Relaxed structures from a DFT study of F on O's site in amorphous In-Ga-Zn oxide (In:Ga:Zn = 3:1:1)

They can include metastable forms and reference structures, such as a clean host or a free molecule. Learned potentials proposed many of the starting structures, and made any amorphous part.

A periodic cell (FGa14In42O97Zn14, charge +1), relaxed in r2SCAN:
168
Lattice="12.9138 0 0 0 12.9138 0 0 0 12.9138" pbc="T T T"
In 4.743 10.671 0.044
O 3.753 12.515 0.156
Ga 5.085 0.879 0.303
O 11.261 1.838 0.388
O 4.065 2.494 0.369
O 8.689 9.752 0.419
Ga 9.384 1.491 0.527
O 1.147 5.908 0.639
In 2.005 2.486 0.711
O 11.677 8.373 0.712
Zn 2.364 9.03 0.957
In 0.07 12.743 0.998
O 11.327 4.848 1.073
O 8.587 6.077 1.114
O 6.452 11.709 1.117
O 5.981 5.159 1.167
Ga 2.862 5.804 1.258
O 1.104 10.831 1.254
O 6.245 8.335 1.479
O 6.102 1.506 1.667
O 3.652 7.37 1.671
O 11.371 11.285 1.691
Ga 11.819 2.987 1.777
In 12.476 6.639 1.775
Ga 12.555 9.699 1.763
O 3.824 10.157 1.933
O 1.859 0.652 2.024
In 5.2 3.438 2.08
In 7.476 10.03 2.135
O 0.689 3.17 2.154
O 3.179 4.295 2.219
O 1.046 8.335 2.174
O 8.905 1.194 2.285
Ga 7.284 0.185 2.353
In 2.757 11.786 2.524
In 7.062 6.546 2.562
O 12.055 0.789 2.732
In 9.78 5.022 2.736
In 4.67 8.594 3.096
O 8.372 11.655 3.061
In 10.302 12.547 3.199
O 10.802 3.291 3.264
O 8.334 8.425 3.337
O 11.041 6.585 3.519
O 11.991 9.309 3.498
O 7.943 4.984 3.618
O 0.833 6.089 3.669
In 0.832 0.925 3.899
In 1.908 4.144 3.895
Ga 1.447 7.863 3.917
O 6.047 9.993 3.955
O 5.325 3.278 4.085
O 5.776 7.076 4.05
O 1.147 11.635 4.116
O 6.662 0.641 4.158
In 10.231 8.521 4.158
O 3.183 7.969 4.443
O 3.877 12.376 4.369
O 2.437 2.127 4.538
Zn 4.42 1.614 4.623
Zn 8.22 1.643 4.708
O 10.783 11.092 4.774
Ga 12.611 10.495 4.886
In 5.956 11.807 4.947
O 9.948 0.87 4.978
Zn 6.793 4.27 4.987
O 0.224 3.783 5.234
In 12.211 5.692 5.191
In 11.216 2.567 5.287
O 0.691 8.796 5.326
In 7.346 8.897 5.305
In 4.365 6.59 5.549
O 10.494 4.582 5.648
O 2.973 4.867 5.663
O 12.847 1.223 5.868
In 2.373 11.566 5.874
O 8.059 3.09 6.019
O 9.252 8.288 5.982
O 7.592 10.998 6.151
Zn 1.383 2.504 6.258
In 9.713 11.936 6.332
O 5.749 5.218 6.371
O 4.99 1.792 6.493
O 5.868 8.054 6.543
O 0.156 11.143 6.579
O 0.395 6.523 6.774
O 2.843 9.808 6.756
F 4.838 11.655 6.802
Ga 1.63 8.344 6.894
In 4.341 3.827 7.115
Ga 9.547 4.381 7.199
Zn 1.857 5.298 7.291
O 3.13 7.195 7.277
O 8.34 0.409 7.382
In 6.936 2.035 7.442
O 2.15 12.816 7.474
O 2.634 2.578 7.629
Zn 6.804 6.604 7.569
In 4.622 9.4 7.577
In 0.037 0.111 7.8
O 10.86 0.067 7.789
O 10.533 2.796 7.759
O 10.32 10.422 7.835
Zn 9.491 8.719 7.92
O 8.204 5.313 7.976
Zn 12.305 10.002 8.034
In 3.872 0.799 8.097
In 7.136 11.76 8.251
O 10.854 5.221 8.527
O 0.7 8.649 8.469
Ga 9.656 1.301 8.578
O 6.198 10.05 8.65
O 5.844 0.456 8.732
O 5.755 3.31 8.651
O 3.271 4.863 8.713
O 0.547 4.543 8.819
In 12.579 6.65 8.801
O 8.05 7.894 8.946
Ga 11.827 3.612 9.013
Ga 3.748 6.673 9.06
O 5.62 6.481 9.243
O 10.929 7.895 9.176
O 0.088 1.908 9.304
O 8.148 2.216 9.368
O 12.548 11.522 9.362
O 4.154 8.609 9.482
In 1.998 3.048 9.569
Zn 6.58 4.806 9.637
In 9.354 6.362 9.608
In 10.389 11.615 9.658
O 8.319 11.68 9.955
O 3.485 1.485 10.132
O 2.206 7.01 10.094
In 6.354 8.547 10.09
O 10.348 0.818 10.285
In 6.044 1.923 10.281
In 2.391 9.119 10.482
O 8.279 4.893 10.71
Zn 9.201 3.083 10.766
O 11.189 3.51 10.824
O 2.196 11.313 10.775
O 12.498 6.281 11.013
Ga 0.373 11.127 11.01
O 10.547 10.059 11.1
In 12.074 1.451 11.262
Zn 2.706 0.167 11.382
O 5.902 3.753 11.36
In 11.603 8.258 11.354
O 0.504 9.32 11.408
In 1.532 5.736 11.512
O 2.101 3.716 11.585
O 6.183 10.135 11.595
O 9.995 6.854 11.652
O 6.145 0.538 11.764
O 6.77 7.229 11.788
In 7.441 11.782 11.844
Zn 4.099 3.956 11.861
Zn 11.148 5.152 12.02
O 12.146 12.185 12.039
O 1.067 1.131 12.302
O 3.566 8.962 12.329
O 3.653 5.776 12.426
O 8.625 2.934 12.645
In 7.438 4.693 12.629
In 8.555 7.797 12.798
O 9.078 12.688 12.788
In 5.004 7.356 12.894
In 10.331 11.024 12.871

A periodic cell (FGa14In42O97Zn14, charge +1), relaxed in HSE06:
168
Lattice="12.9138 0 0 0 12.9138 0 0 0 12.9138" pbc="T T T"
In 4.787 10.699 0.085
O 3.785 12.525 0.107
Ga 5.083 0.9 0.303
O 11.268 1.837 0.368
O 4.045 2.503 0.398
Ga 9.403 1.45 0.494
O 8.738 9.663 0.473
O 1.173 5.929 0.63
In 1.996 2.435 0.685
O 11.709 8.353 0.712
Zn 2.37 9.059 0.999
In 0.07 12.708 0.998
O 11.347 4.865 1.051
O 8.574 6.05 1.105
O 6.482 11.688 1.126
O 6.021 5.086 1.19
Ga 2.88 5.821 1.268
O 1.097 10.81 1.297
O 6.247 8.321 1.495
O 3.621 7.42 1.649
O 6.086 1.488 1.685
Ga 11.836 3.019 1.72
O 11.365 11.266 1.678
In 12.505 6.635 1.766
Ga 12.533 9.682 1.795
O 1.855 0.611 2.019
O 3.847 10.183 1.964
O 0.706 3.169 2.096
In 5.186 3.422 2.107
In 7.5 10.001 2.141
O 8.919 1.137 2.233
O 1.026 8.339 2.211
O 3.209 4.347 2.265
Ga 7.293 0.164 2.35
In 7.054 6.522 2.563
In 2.731 11.757 2.579
O 12.065 0.758 2.721
In 9.78 5.012 2.701
In 4.673 8.575 3.105
O 8.385 11.626 3.056
O 10.814 3.296 3.207
In 10.3 12.547 3.196
O 8.308 8.396 3.385
O 11.056 6.538 3.51
O 11.927 9.319 3.531
O 7.99 5.032 3.655
O 0.84 6.085 3.669
In 0.825 0.907 3.89
In 1.92 4.14 3.888
O 5.627 6.918 3.934
Ga 1.448 7.856 3.938
O 6.057 9.958 3.974
O 5.352 3.243 4.092
In 10.221 8.413 4.144
O 1.147 11.633 4.146
O 6.669 0.598 4.155
O 3.861 12.353 4.394
O 2.425 2.113 4.513
O 3.177 7.999 4.462
Zn 4.404 1.622 4.655
Zn 8.175 1.604 4.799
O 10.835 11.201 4.794
Ga 12.596 10.502 4.904
In 5.931 11.784 4.92
O 9.932 0.901 4.959
Zn 6.792 4.285 4.985
In 11.224 2.555 5.207
O 0.23 3.752 5.168
In 12.226 5.646 5.176
O 0.691 8.803 5.332
In 7.412 8.984 5.354
In 4.343 6.57 5.528
O 10.529 4.526 5.671
O 2.962 4.862 5.667
O 12.834 1.224 5.851
In 2.36 11.565 5.902
O 8.027 3.095 6.047
O 9.293 8.315 5.988
O 7.613 11.037 6.134
Zn 1.389 2.485 6.236
In 9.722 11.957 6.34
O 5.727 5.222 6.374
O 4.972 1.823 6.523
O 5.899 8.052 6.467
O 0.172 11.142 6.595
O 0.371 6.484 6.755
O 2.852 9.832 6.794
F 4.877 11.65 6.79
Ga 1.641 8.37 6.895
In 4.33 3.853 7.145
Ga 9.554 4.367 7.211
Zn 1.849 5.304 7.296
O 3.146 7.226 7.271
O 8.32 0.434 7.374
O 2.138 12.868 7.447
In 6.917 2.062 7.473
In 4.642 9.358 7.544
O 2.613 2.618 7.634
Zn 6.796 6.597 7.553
In 0.018 0.112 7.79
O 10.848 0.084 7.784
O 10.5 2.806 7.833
O 10.317 10.44 7.84
Zn 9.507 8.726 7.942
O 8.221 5.326 7.969
Zn 12.307 10.004 8.041
In 3.849 0.838 8.104
In 7.109 11.785 8.228
O 0.661 8.601 8.435
O 10.844 5.228 8.543
Ga 9.637 1.296 8.592
O 6.237 10.031 8.574
O 5.82 0.469 8.74
O 5.743 3.331 8.671
O 3.255 4.9 8.711
O 0.528 4.541 8.826
In 12.538 6.643 8.766
Ga 11.814 3.611 9.032
O 8.054 7.902 8.961
Ga 3.755 6.701 9.06
O 5.619 6.506 9.223
O 10.916 7.889 9.186
O 0.08 1.905 9.317
O 8.124 2.204 9.393
O 12.531 11.535 9.355
O 4.176 8.652 9.472
In 1.969 3.054 9.572
In 9.336 6.364 9.607
Zn 6.549 4.836 9.676
In 10.379 11.609 9.659
O 8.308 11.697 9.912
O 3.455 1.497 10.117
In 6.365 8.598 10.076
O 2.287 7.056 10.165
O 10.35 0.795 10.282
In 6.045 1.938 10.279
In 2.442 9.152 10.527
O 8.255 4.915 10.74
O 2.177 11.31 10.746
Zn 9.195 3.106 10.757
O 11.18 3.506 10.832
O 12.523 6.297 10.99
Ga 0.358 11.117 10.992
O 10.56 10.063 11.101
In 12.068 1.427 11.255
In 11.613 8.257 11.343
Zn 2.711 0.149 11.361
O 5.893 3.745 11.372
O 0.51 9.316 11.37
In 1.548 5.757 11.51
O 2.106 3.741 11.57
O 10.006 6.858 11.64
O 6.184 10.202 11.573
O 6.166 0.589 11.777
O 6.736 7.311 11.776
In 7.432 11.836 11.788
Zn 4.096 3.969 11.891
Zn 11.171 5.168 11.993
O 12.157 12.171 12.046
O 1.062 1.115 12.287
O 3.594 9.021 12.357
O 3.688 5.79 12.457
O 8.632 2.897 12.634
In 7.438 4.617 12.656
O 9.089 12.652 12.739
In 8.541 7.749 12.776
In 4.989 7.407 12.889
In 10.313 10.983 12.881

A periodic cell (FGa14In42O97Zn14, charge -1), relaxed in r2SCAN:
168
Lattice="12.9138 0 0 0 12.9138 0 0 0 12.9138" pbc="T T T"
In 10.351 11.043 0.027
O 3.766 12.658 0.162
O 8.574 9.88 0.3
O 11.294 1.827 0.404
Ga 5.329 0.693 0.495
Ga 9.412 1.458 0.513
O 4.149 2.468 0.463
O 1.226 5.965 0.701
O 11.712 8.422 0.73
In 2.11 2.459 0.834
Zn 2.39 8.991 0.928
In 0.143 12.742 1.038
O 11.332 4.913 1.096
O 8.578 6.088 1.108
O 6.008 5.134 1.232
O 1.166 10.82 1.24
O 6.509 11.977 1.161
Ga 2.959 5.872 1.303
O 6.4 8.292 1.395
O 3.75 7.463 1.636
O 3.947 10.194 1.577
O 11.453 11.323 1.729
O 6.244 1.598 1.786
In 12.481 6.641 1.797
Ga 12.625 9.707 1.792
Ga 11.862 2.791 1.92
O 1.896 0.606 2.067
In 5.228 3.428 2.148
In 7.378 10.126 2.096
O 0.724 3.204 2.171
O 1.091 8.329 2.182
O 9.035 1.179 2.284
O 3.223 4.366 2.279
Ga 7.399 0.215 2.502
In 2.875 11.713 2.511
In 7.063 6.579 2.58
In 9.801 5.035 2.707
O 12.107 0.893 2.751
O 8.516 11.614 2.99
In 4.6 8.742 3.118
In 10.364 12.572 3.237
O 10.857 3.347 3.331
O 8.364 8.508 3.276
O 11.005 6.625 3.532
O 12.049 9.288 3.513
O 7.971 5.027 3.641
O 0.758 6.1 3.69
In 1.875 4.208 3.906
Ga 1.469 7.854 3.929
O 6.065 10.111 3.893
In 0.906 0.913 3.958
F 3.062 10.107 4.03
O 5.874 7.292 4.091
In 10.226 8.599 4.135
O 1.011 11.703 4.128
O 5.357 3.256 4.159
O 6.77 0.471 4.303
O 3.211 7.591 4.29
O 3.809 12.598 4.342
O 2.42 2.221 4.548
Zn 4.406 1.606 4.639
O 10.787 11.027 4.778
Ga 12.623 10.493 4.901
O 10.042 0.837 5.039
Zn 6.891 4.188 4.998
Zn 8.224 1.409 5.091
In 12.145 5.741 5.212
In 7.326 8.884 5.229
O 0.209 3.849 5.307
O 0.765 8.805 5.339
In 5.791 11.762 5.255
In 11.232 2.599 5.357
In 4.451 6.557 5.542
O 10.462 4.614 5.706
O 3.002 4.825 5.673
In 2.406 11.472 5.749
O 12.883 1.254 5.913
O 9.252 8.264 5.956
O 8.104 3.072 6.139
Zn 1.39 2.577 6.274
O 7.758 10.888 6.272
O 5.814 5.196 6.36
In 9.772 11.83 6.386
O 5.039 1.807 6.52
O 5.899 8.061 6.596
O 0.137 11.106 6.612
O 0.351 6.562 6.808
Ga 1.643 8.319 6.914
O 2.787 9.836 6.911
In 4.369 3.801 7.082
Zn 1.858 5.328 7.231
O 3.104 7.132 7.218
O 8.383 0.428 7.35
Ga 9.542 4.359 7.264
O 2.207 12.722 7.41
In 4.684 9.528 7.477
In 6.956 2.054 7.593
O 2.648 2.522 7.643
Zn 6.836 6.603 7.58
O 10.639 2.782 7.725
O 10.91 0.017 7.817
In 0.103 0.09 7.789
Zn 9.502 8.706 7.874
O 10.4 10.38 7.931
In 3.877 0.769 8.039
O 8.211 5.318 8.044
Zn 12.36 10.009 8.105
In 7.231 11.765 8.282
O 0.756 8.639 8.535
Ga 9.741 1.304 8.562
O 3.294 4.829 8.645
O 10.831 5.189 8.612
O 5.85 0.44 8.748
O 5.725 3.308 8.734
O 0.55 4.546 8.79
O 6.065 10.215 8.769
In 12.576 6.597 8.852
O 8.042 7.942 8.933
Ga 11.858 3.591 9.043
Ga 3.773 6.637 8.986
O 5.626 6.459 9.231
O 10.948 7.876 9.2
O 0.151 1.922 9.35
O 8.287 2.27 9.305
O 4.112 8.578 9.355
O 12.689 11.544 9.42
In 2.05 3.126 9.555
Zn 6.58 4.799 9.709
In 9.332 6.4 9.661
In 10.452 11.626 9.727
O 2.179 6.856 10.001
In 6.303 8.576 10.034
O 8.354 11.612 10.014
O 3.538 1.508 10.112
O 10.429 0.814 10.278
In 2.254 8.956 10.25
In 5.755 1.897 10.365
Zn 9.203 3.104 10.777
O 8.278 4.917 10.777
O 11.215 3.515 10.856
O 2.376 11.343 11
O 12.52 6.293 11.082
Ga 0.495 11.153 11.086
O 10.625 10.1 11.165
In 12.118 1.48 11.301
O 5.914 3.746 11.413
In 11.599 8.271 11.394
O 0.529 9.329 11.366
Zn 2.704 0.359 11.459
O 2.177 3.734 11.582
In 1.577 5.744 11.587
O 5.995 10.149 11.628
O 9.958 6.929 11.698
O 6.746 7.293 11.7
O 6.194 0.527 11.786
In 7.419 11.696 11.924
Zn 4.143 3.984 12.022
Zn 11.139 5.17 12.068
O 3.374 8.8 12.141
O 12.239 12.205 12.076
O 1.106 1.204 12.361
In 4.184 10.755 12.377
O 3.708 5.826 12.461
O 8.683 2.935 12.665
In 7.456 4.647 12.701
O 9.133 12.696 12.699
In 5.018 7.517 12.836
In 8.445 7.848 12.84

A periodic cell (FGa14In42O97Zn14, charge -1), relaxed in HSE06:
168
Lattice="12.9138 0 0 0 12.9138 0 0 0 12.9138" pbc="T T T"
In 10.326 11.012 0.033
O 3.798 12.688 0.099
O 8.586 9.822 0.319
O 11.289 1.807 0.406
Ga 5.362 0.671 0.499
Ga 9.41 1.432 0.492
O 4.116 2.492 0.5
O 1.227 5.981 0.685
O 11.716 8.424 0.722
In 2.103 2.39 0.848
Zn 2.368 9.008 0.953
In 0.148 12.687 1.03
O 11.301 5.021 1.071
O 8.541 6.095 1.077
O 6.521 11.984 1.148
O 6.026 5.093 1.257
Ga 2.945 5.884 1.316
O 1.142 10.786 1.284
O 6.332 8.304 1.439
O 3.705 7.494 1.632
O 3.924 10.225 1.596
O 11.433 11.314 1.716
O 6.216 1.586 1.811
In 12.488 6.647 1.783
Ga 12.586 9.69 1.821
Ga 11.882 2.664 1.964
O 1.882 0.549 2.065
O 0.726 3.175 2.145
In 7.388 10.111 2.086
In 5.203 3.421 2.164
O 1.054 8.319 2.214
O 9.035 1.147 2.256
O 3.231 4.412 2.325
Ga 7.395 0.204 2.512
In 7.066 6.574 2.576
In 2.845 11.675 2.586
In 9.821 5.023 2.663
O 12.126 0.848 2.756
O 8.516 11.598 2.971
In 4.626 8.725 3.105
In 10.349 12.563 3.247
O 10.874 3.341 3.304
O 8.356 8.49 3.278
O 11.016 6.589 3.541
O 11.989 9.298 3.545
O 8.012 5.042 3.624
O 0.761 6.08 3.69
In 1.879 4.199 3.909
Ga 1.479 7.823 3.94
O 6.081 10.101 3.888
In 0.921 0.879 3.969
O 5.872 7.265 4.082
In 10.211 8.498 4.126
F 3.115 10.092 4.077
O 5.378 3.242 4.157
O 1.041 11.68 4.154
O 6.774 0.433 4.315
O 3.224 7.579 4.276
O 3.784 12.598 4.366
O 2.415 2.209 4.524
Zn 4.415 1.606 4.66
O 10.843 11.129 4.796
Ga 12.624 10.49 4.916
O 10.031 0.871 5.019
Zn 6.911 4.195 4.985
Zn 8.203 1.382 5.148
In 12.156 5.701 5.202
In 7.333 8.904 5.226
O 0.211 3.821 5.28
O 0.782 8.796 5.335
In 5.775 11.739 5.259
In 11.232 2.59 5.35
In 4.453 6.556 5.531
O 10.482 4.588 5.719
O 3.002 4.818 5.67
In 2.42 11.467 5.784
O 12.89 1.238 5.901
O 9.247 8.28 5.946
O 8.085 3.075 6.157
Zn 1.401 2.559 6.258
O 7.795 10.892 6.286
O 5.804 5.2 6.351
In 9.777 11.823 6.395
O 5.043 1.837 6.542
O 5.907 8.075 6.577
O 0.165 11.084 6.625
O 0.323 6.541 6.794
Ga 1.657 8.341 6.918
O 2.801 9.845 6.94
In 4.372 3.819 7.09
Zn 1.864 5.352 7.22
O 3.1 7.136 7.205
O 8.378 0.447 7.343
Ga 9.553 4.348 7.275
O 2.208 12.748 7.407
In 4.711 9.55 7.457
In 6.965 2.083 7.633
O 2.648 2.54 7.641
Zn 6.826 6.603 7.581
O 10.674 2.782 7.72
O 10.914 0.018 7.796
In 0.098 0.069 7.77
Zn 9.489 8.719 7.875
O 10.409 10.384 7.938
In 3.879 0.792 8.024
O 8.235 5.343 8.027
Zn 12.368 9.997 8.12
In 7.223 11.791 8.263
Ga 9.768 1.311 8.549
O 0.76 8.608 8.532
O 3.293 4.847 8.627
O 10.817 5.175 8.638
O 5.845 0.464 8.756
O 5.721 3.318 8.757
O 0.541 4.558 8.787
In 12.542 6.586 8.823
O 6.082 10.23 8.753
Ga 3.781 6.655 8.974
O 8.036 7.956 8.951
Ga 11.866 3.585 9.055
O 5.625 6.473 9.227
O 10.939 7.868 9.181
O 8.35 2.318 9.265
O 4.121 8.604 9.335
O 0.155 1.935 9.366
O 12.681 11.55 9.409
In 2.039 3.148 9.536
In 9.314 6.403 9.647
In 10.448 11.624 9.723
Zn 6.542 4.817 9.753
O 2.247 6.872 10.046
In 6.295 8.616 10.028
O 8.354 11.636 9.983
O 3.521 1.509 10.09
O 10.457 0.796 10.258
In 2.275 8.957 10.259
In 5.676 1.909 10.375
Zn 9.199 3.141 10.772
O 8.246 4.946 10.803
O 11.218 3.511 10.863
O 2.36 11.335 10.999
O 12.537 6.313 11.054
Ga 0.487 11.147 11.067
O 10.637 10.11 11.165
In 12.119 1.474 11.303
O 0.527 9.325 11.327
Zn 2.69 0.347 11.431
O 5.887 3.742 11.43
In 11.604 8.276 11.373
O 2.18 3.758 11.538
In 1.578 5.75 11.581
O 5.987 10.227 11.603
O 9.962 6.947 11.659
O 6.704 7.38 11.707
O 6.242 0.598 11.794
In 7.41 11.745 11.876
Zn 11.156 5.193 12.047
Zn 4.12 3.996 12.059
O 12.254 12.196 12.076
O 3.381 8.835 12.155
O 1.101 1.195 12.36
In 4.188 10.768 12.406
O 3.717 5.837 12.495
O 8.684 2.918 12.658
In 7.443 4.599 12.723
O 9.136 12.671 12.672
In 8.45 7.821 12.797
In 4.99 7.538 12.85
